Relaxed surfaces of Ir2B (P21/m)

Miller indices refer to the conventional cell with roughly a = 4.7 Å, b = 2.8 Å, c = 5.7 Å, beta = 98.0°. A slab's termination, or an adsorbate's site, needn't be the most stable one. Unless it was free, the lattice is the bulk crystal's, which may come from another functional.

A (100) slab (6 B and 12 Ir atoms), relaxed in r2SCAN:
18
Lattice="2.7677 0 0 0 5.6969 0 0 0 27.584" pbc="T T F"
B 0.692 4.652 7.684
Ir 2.076 0.477 7.962
Ir 2.076 3.134 7.968
Ir 0.692 0.406 10.228
Ir 0.692 3.264 10.228
B 2.076 1.838 11.049
B 0.692 4.689 11.844
Ir 2.076 0.429 12.649
Ir 2.076 3.259 12.649
Ir 0.692 0.447 14.935
Ir 0.692 3.314 14.935
B 2.076 1.884 15.74
B 0.692 4.735 16.535
Ir 2.076 0.47 17.356
Ir 2.076 3.309 17.356
Ir 0.692 0.399 19.622
Ir 0.692 3.439 19.616
B 2.076 1.921 19.9

A (001) slab (12 B and 24 Ir atoms), relaxed in r2SCAN with the first 16 atoms held:
36
Lattice="4.7131 0 0 0 5.5355 0 0 0 31.3369" pbc="T T F"
B 2.631 2.076 12.832
B 2.631 4.844 12.832
Ir 0.869 2.076 14.145
Ir 0.869 4.844 14.145
Ir 3.315 0.692 14.302
Ir 3.315 3.46 14.302
B 1.553 0.692 15.615
B 1.553 3.46 15.615
Ir 0.611 2.076 17.009
Ir 0.611 4.844 17.009
Ir 3.043 0.692 17.111
Ir 3.043 3.46 17.111
B 2.101 2.076 18.505
B 2.101 4.844 18.505
Ir 0.339 2.076 19.817
Ir 0.339 4.844 19.817
B 3.097 2.076 7.435
Ir 1.333 2.076 8.472
Ir 1.313 4.844 8.537
Ir 3.768 0.622 8.601
Ir 3.768 3.53 8.601
B 2.042 0.699 9.941
B 2.042 3.453 9.941
Ir 3.541 0.701 11.438
Ir 1.11 2.076 11.367
Ir 3.541 3.451 11.438
Ir 1.102 4.844 11.376
Ir 2.784 0.686 19.956
Ir 2.784 3.466 19.956
B 1.043 0.687 21.305
B 1.043 3.465 21.305
Ir 0.105 2.076 22.641
Ir 0.116 4.844 22.711
Ir 2.542 0.763 22.792
Ir 2.542 3.389 22.792
B 1.723 4.844 23.897

A (102) slab (10 B and 20 Ir atoms), relaxed in r2SCAN:
30
Lattice="2.7677 0 0 0 11.4581 0 0 0 24.693" pbc="T T F"
B 2.076 5.977 7.307
Ir 2.076 7.99 7.337
Ir 2.076 2.272 7.786
B 0.692 0.645 8.005
Ir 0.692 4.539 7.982
Ir 0.692 10.024 8.229
Ir 2.076 6.427 9.456
Ir 2.076 0.481 9.711
B 2.076 9.819 9.895
B 0.692 4.9 10.085
Ir 0.692 2.701 10.359
Ir 0.692 8.331 10.674
Ir 2.076 4.765 11.726
Ir 2.076 10.383 11.946
B 2.076 2.605 11.978
Ir 0.692 1.075 12.747
B 0.692 8.853 12.715
Ir 0.692 6.693 12.967
Ir 2.076 3.127 14.019
Ir 2.076 8.757 14.334
B 2.076 6.558 14.608
B 0.692 1.639 14.798
Ir 0.692 10.977 14.982
Ir 0.692 5.031 15.237
Ir 2.076 1.434 16.464
Ir 2.076 6.92 16.711
B 2.076 10.813 16.688
Ir 0.692 9.186 16.907
Ir 0.692 3.469 17.356
B 0.692 5.481 17.386
